Relaxed surfaces of MgZn2N2 (Ibca)

Miller indices refer to the conventional cell with roughly a = 9.8 Å, b = 9.8 Å, c = 9.8 Å. A slab's termination, or an adsorbate's site, needn't be the most stable one. Unless it was free, the lattice is the bulk crystal's, which may come from another functional.

A (110) slab (16 Mg, 32 N and 32 Zn atoms), relaxed in r2SCAN with the first 34 atoms held:
80
Lattice="8.4548 0 0 -2.8099 7.9742 0 0 0 26.8388" pbc="T T F"
Zn 6.284 5.663 10.788
N 1.374 2.02 10.856
N 4.197 6.007 10.856
Zn 2.11 6.35 10.925
N -1.287 3.904 11.047
Mg 1.998 0.022 11.103
Zn 7.75 1.73 11.052
Zn 4.776 0.746 12.405
N 1.512 4.915 12.41
Zn 4.862 7.297 12.385
Mg 3.658 4.832 12.521
N 4.046 2.821 12.582
Mg 6.072 3.123 12.642
N -1.586 6.808 12.582
N 6.863 1.127 12.753
Zn 1.847 2.819 12.758
Zn -0.458 5.078 12.778
Zn 1.786 5.952 14.111
N 4.03 6.125 14.116
Mg -0.723 7.934 14.061
Zn -0.437 2.167 14.239
N 4.178 0.035 14.307
N 7.001 4.022 14.307
Zn 5.983 5.876 14.375
N 1.517 1.919 14.497
Zn 3.76 2.092 14.503
Mg 6.27 0.11 14.553
Zn 6.005 2.966 15.835
Zn 3.7 5.224 15.856
N -1.317 6.917 15.861
N 7.133 1.236 16.032
Mg -0.525 4.92 15.971
N 1.501 5.223 16.032
Mg 1.889 3.211 16.093
Zn 2.73 1.097 6.987
Zn 2.824 6.823 7.109
N 1.183 2.105 7.215
Mg 4.921 3.886 7.231
Zn 7.638 2.018 7.373
N 7.008 3.968 7.436
N 1.34 7.929 7.374
Mg 0.695 4.078 7.589
N 4.367 5.854 7.555
Zn -1.959 5.836 7.793
Zn 0.427 6.829 8.86
Mg 4.999 1.007 8.983
Zn 0.982 1.24 9.004
N 4.372 3 8.999
N 7.078 1.197 9.105
N 1.465 5.15 9.109
Zn 3.425 4.766 9.198
Mg 4.72 7.194 9.213
N -1.568 7.093 9.266
Zn 6.36 3.297 9.375
Zn 3.465 2.355 10.647
Mg 0.736 4.01 10.605
N 4.034 0.142 10.658
Zn 0.689 0.742 16.224
N 4.053 3.177 16.218
Zn 0.751 7.35 16.213
Zn -2.167 6.361 17.538
Mg 6.281 0.139 17.588
N 6.845 4.175 17.641
N 1.33 2.004 17.692
Zn -0.653 2.436 17.78
N 4.175 6.071 17.835
Zn 3.355 1.739 17.878
Zn 2.077 5.781 17.91
N 1.456 7.936 17.945
Mg 4.813 4.088 18.06
Zn -0.6 4.866 19.14
Mg 0.821 0.944 19.322
N 7.186 0.996 19.355
N 4.024 2.841 19.528
N -1.567 6.895 19.458
Zn 4.866 6.96 19.532
Mg 0.488 7.139 19.546
N 1.228 5.217 19.66
Zn 5.59 1.864 19.796
Zn 2.537 3.916 19.852

A (010) slab (24 Mg, 48 N and 48 Zn atoms), relaxed in r2SCAN:
120
Lattice="9.7379 0 0 0 9.77 0 0 0 31.0892" pbc="T T F"
Zn 5.941 1.149 7.967
Zn 5.959 3.702 7.954
Zn 8.648 6.068 7.954
Zn 8.666 8.621 7.967
N 4.621 2.455 8.17
N 0.247 7.315 8.17
N 7.303 4.885 8.276
N 7.303 0 8.354
Mg 3.675 3.693 9.615
Mg 1.194 6.077 9.615
Zn 3.882 1.23 9.661
Zn 8.34 3.902 9.688
Zn 6.267 5.868 9.688
Zn 0.987 8.54 9.661
Mg 8.329 1.068 9.79
Mg 6.278 8.702 9.79
N 0.105 4.721 10.581
N 4.764 5.049 10.581
N 4.955 0.075 10.72
N 2.609 2.374 10.728
N 2.26 7.396 10.728
N 9.652 9.695 10.72
N 7.387 2.535 10.782
N 7.22 7.235 10.782
Mg 1.126 1.227 11.616
Mg 3.743 8.543 11.616
Mg 5.901 3.71 11.664
Zn 1.524 3.87 11.717
Zn 3.345 5.9 11.717
Mg 8.706 6.06 11.664
Zn 6.346 1.039 11.84
Zn 8.26 8.731 11.84
Zn 3.706 1.485 12.229
Zn 8.562 3.33 12.227
Zn 6.045 6.44 12.227
Zn 1.163 8.285 12.229
N 2.434 0 12.9
N 7.303 4.885 12.889
N 0.301 2.436 13.115
N 5.165 2.435 13.129
N 4.568 7.334 13.115
N 9.442 7.335 13.129
N 7.303 0 13.328
N 2.434 4.885 13.27
Zn 8.608 1.476 14.139
Zn 3.726 3.396 14.137
Zn 1.143 6.374 14.137
Zn 5.999 8.294 14.139
Zn 1.486 1.022 14.336
Zn 6.369 3.861 14.34
Zn 8.238 5.909 14.34
Zn 3.383 8.748 14.336
Mg 1.107 3.721 14.5
Mg 3.762 6.049 14.5
Mg 5.965 1.171 14.556
Mg 8.642 8.599 14.556
N 2.434 2.443 15.545
N 7.303 2.443 15.545
N 4.865 4.646 15.528
N 0.004 5.124 15.528
N 2.434 7.328 15.545
N 7.303 7.328 15.545
N 0.004 0.239 15.561
N 4.865 9.531 15.561
Mg 8.642 3.714 16.533
Mg 5.965 6.056 16.533
Mg 3.762 1.164 16.589
Mg 1.107 8.606 16.589
Zn 8.238 1.024 16.75
Zn 6.369 8.746 16.75
Zn 3.383 3.863 16.753
Zn 1.486 5.907 16.753
Zn 1.143 1.489 16.952
Zn 5.999 3.409 16.95
Zn 8.608 6.361 16.95
Zn 3.726 8.281 16.952
N 2.434 0 17.819
N 7.303 4.885 17.762
N 4.568 2.449 17.975
N 9.442 2.45 17.961
N 0.301 7.321 17.975
N 5.165 7.32 17.961
N 7.303 0 18.2
N 2.434 4.885 18.19
Zn 6.045 1.555 18.862
Zn 1.163 3.4 18.86
Zn 3.706 6.37 18.86
Zn 8.562 8.215 18.862
Zn 8.26 3.846 19.25
Zn 6.346 5.924 19.25
Zn 3.345 1.015 19.372
Mg 8.706 1.175 19.425
Mg 5.901 8.595 19.425
Zn 1.524 8.755 19.372
Mg 3.743 3.658 19.473
Mg 1.126 6.112 19.473
N 7.22 2.35 20.307
N 7.387 7.42 20.307
N 2.26 2.511 20.361
N 9.652 4.81 20.37
N 4.955 4.96 20.37
N 2.609 7.259 20.361
N 4.764 0.164 20.508
N 0.105 9.606 20.508
Mg 6.278 3.817 21.299
Mg 8.329 5.953 21.299
Zn 6.267 0.983 21.401
Zn 0.987 3.655 21.429
Zn 3.882 6.115 21.429
Zn 8.34 8.787 21.401
Mg 1.194 1.192 21.474
Mg 3.675 8.578 21.474
N 7.303 4.885 22.735
N 7.303 0 22.813
N 0.247 2.43 22.919
N 4.621 7.34 22.919
Zn 8.648 1.183 23.136
Zn 8.666 3.736 23.123
Zn 5.941 6.034 23.123
Zn 5.959 8.587 23.136

A (101) slab (16 Mg, 32 N and 32 Zn atoms), relaxed in r2SCAN with the first 34 atoms held:
80
Lattice="8.4548 0 0 2.7979 7.9785 0 0 0 26.9289" pbc="T T F"
N 1.505 0.77 10.799
N 7.132 4.759 10.799
Zn 5.162 5.159 10.842
Mg 9.278 4.813 10.926
N 4.333 3.072 10.989
Zn 3.148 6.941 10.953
Zn 9.073 1.938 12.174
Zn 9.32 7.894 12.26
N 4.322 0.067 12.35
N 6.994 1.962 12.523
Mg 3.237 4.061 12.465
N 4.166 5.951 12.523
Mg 5.094 7.841 12.581
N 9.666 3.856 12.696
Zn 7.467 4.008 12.786
Zn 4.915 1.986 12.872
N 1.201 0.851 14.057
Zn 5.183 4.961 14.093
Mg 7.508 7.089 14.12
N 4.028 3.154 14.247
Zn 3.17 6.743 14.204
N 9.655 7.143 14.247
Zn 9.38 5.152 14.291
Mg 7.618 1.172 14.374
Zn 1.941 2.662 14.402
N 7.137 5.06 14.438
Zn 4.837 1.93 15.623
Zn 2.085 0.192 15.709
N 4.298 6.045 15.799
Mg 7.707 3.699 15.913
N 9.798 3.95 15.972
Mg 3.435 4.2 16.03
N 6.97 7.939 15.972
N 6.844 1.855 16.144
Zn 8.23 6.022 6.947
Zn 8.452 0.167 7.06
N 6.884 4.764 7.157
Mg 1.963 3.045 7.252
N 9.755 7.048 7.302
N 4.074 3.154 7.399
N 1.578 1.054 7.525
Zn 6.085 2.828 7.476
Mg 4.92 5.084 7.474
Zn 3.771 1.253 7.731
Zn 2.081 5.861 8.691
N 7.118 2.041 8.914
Zn 7.74 4.184 8.863
Mg 6.263 0.166 8.985
N 9.83 3.942 9.029
Mg 4.967 7.651 9.033
N 4.194 0.037 9.15
N 4.076 5.832 9.18
Zn 9.08 1.865 9.308
Zn 3.451 3.717 9.365
N 9.66 6.84 10.587
Zn 3.576 1.27 10.68
Mg 6.358 2.715 10.679
Zn 7.439 6.761 10.722
Zn 6.28 5.951 16.281
Zn 9.042 7.795 16.295
Zn 9.364 5.216 17.44
N 1.481 0.783 17.556
Zn 1.764 2.716 17.629
N 3.983 2.87 17.554
N 7.211 4.714 17.674
Mg 3.559 6.841 17.662
Zn 8.007 1.225 17.809
Mg 3.543 0.839 17.89
Zn 5.917 2.959 17.977
N 9.825 7.093 18.047
Zn 7.264 6.228 18.704
Zn 3.633 4.081 19.06
N 1.56 4.076 19.178
N 7.002 2.034 19.328
Mg 8.133 3.584 19.476
Mg 6.058 0.365 19.567
N 3.906 5.939 19.572
N 6.931 7.795 19.627
Zn 10.438 5.929 19.665
Zn 5.27 7.054 20.002

A (011) slab (16 Mg, 32 N and 32 Zn atoms), relaxed in r2SCAN with the first 35 atoms held:
80
Lattice="8.4548 0 0 -2.847 7.9611 0 0 0 26.9209" pbc="T T F"
N 7.204 1.209 10.789
N 1.553 5.19 10.789
Zn 6.372 3.295 10.942
Mg 3.591 4.755 10.909
Zn 4.687 7.214 10.876
N -1.568 7.06 10.962
Zn 0.814 3.987 12.186
N 4.096 0.093 12.346
Mg 3.502 2.16 12.329
Zn 6.294 5.65 12.364
N 1.411 1.984 12.517
N 4.215 5.964 12.517
Mg 7.775 1.808 12.705
N -1.274 3.875 12.689
Zn 2.136 6.279 12.67
Zn -0.839 7.942 12.849
Zn 4.905 0.673 14.093
N 1.543 4.869 14.072
Mg 4.839 7.174 14.126
N 4.072 2.758 14.245
Zn 3.742 4.715 14.159
N -1.578 6.739 14.245
Zn 6.026 3.106 14.332
N 6.911 1.087 14.418
Zn 1.829 2.84 14.398
Mg -0.483 4.967 14.365
Zn -0.695 7.84 15.642
Zn -0.416 2.12 15.82
Mg 1.931 5.924 15.785
N 4.077 6.061 15.802
N -1.411 3.972 15.973
N 1.392 7.953 15.973
N 1.554 1.883 16.145
Zn 6.047 5.824 16.127
Mg 3.701 2.02 16.161
N 7.258 0.836 7.228
Mg 2.241 3.453 7.196
Mg 5.277 1.122 7.319
Zn -0.78 4.887 7.297
Zn 0.81 0.713 7.412
N 4.048 2.692 7.364
N -1.585 6.75 7.448
N 1.178 5.125 7.523
Zn 4.627 7.002 7.718
Zn 0.286 7.082 7.751
Zn 5.005 3.901 8.482
N 1.291 2.124 8.83
Zn 2.417 6.104 8.848
Mg 7.559 1.99 8.867
N 7.019 3.976 9.038
N 1.483 7.958 9.001
Zn 3.318 1.949 9.134
N 4.357 5.802 9.219
Mg -1.989 5.951 9.345
Zn 0.699 4.097 9.361
Zn 1.017 1.155 10.611
Zn 5.24 0.915 10.698
N 4.383 2.874 10.665
Mg 0.482 6.972 10.671
Zn 6.336 0.077 16.268
Mg 6.165 2.987 17.586
Zn -0.388 4.861 17.599
Zn 3.837 5.165 17.557
N -1.326 6.865 17.601
N 7.153 1.178 17.681
N 1.556 5.203 17.761
Zn 0.693 7.262 17.829
Mg 0.699 0.786 17.876
N 4.127 3.087 17.858
Zn 2.051 3.226 17.887
Zn 5.983 0.489 18.949
N 6.896 4.094 19.274
Mg 6.219 6.05 19.262
N 1.398 2.016 19.408
N 4.227 5.806 19.473
Zn 4.8 3.916 19.554
Mg 2.243 5.947 19.611
N 1.485 7.845 19.607
Zn 3.036 1.22 19.737
Zn -0.158 2.962 19.703
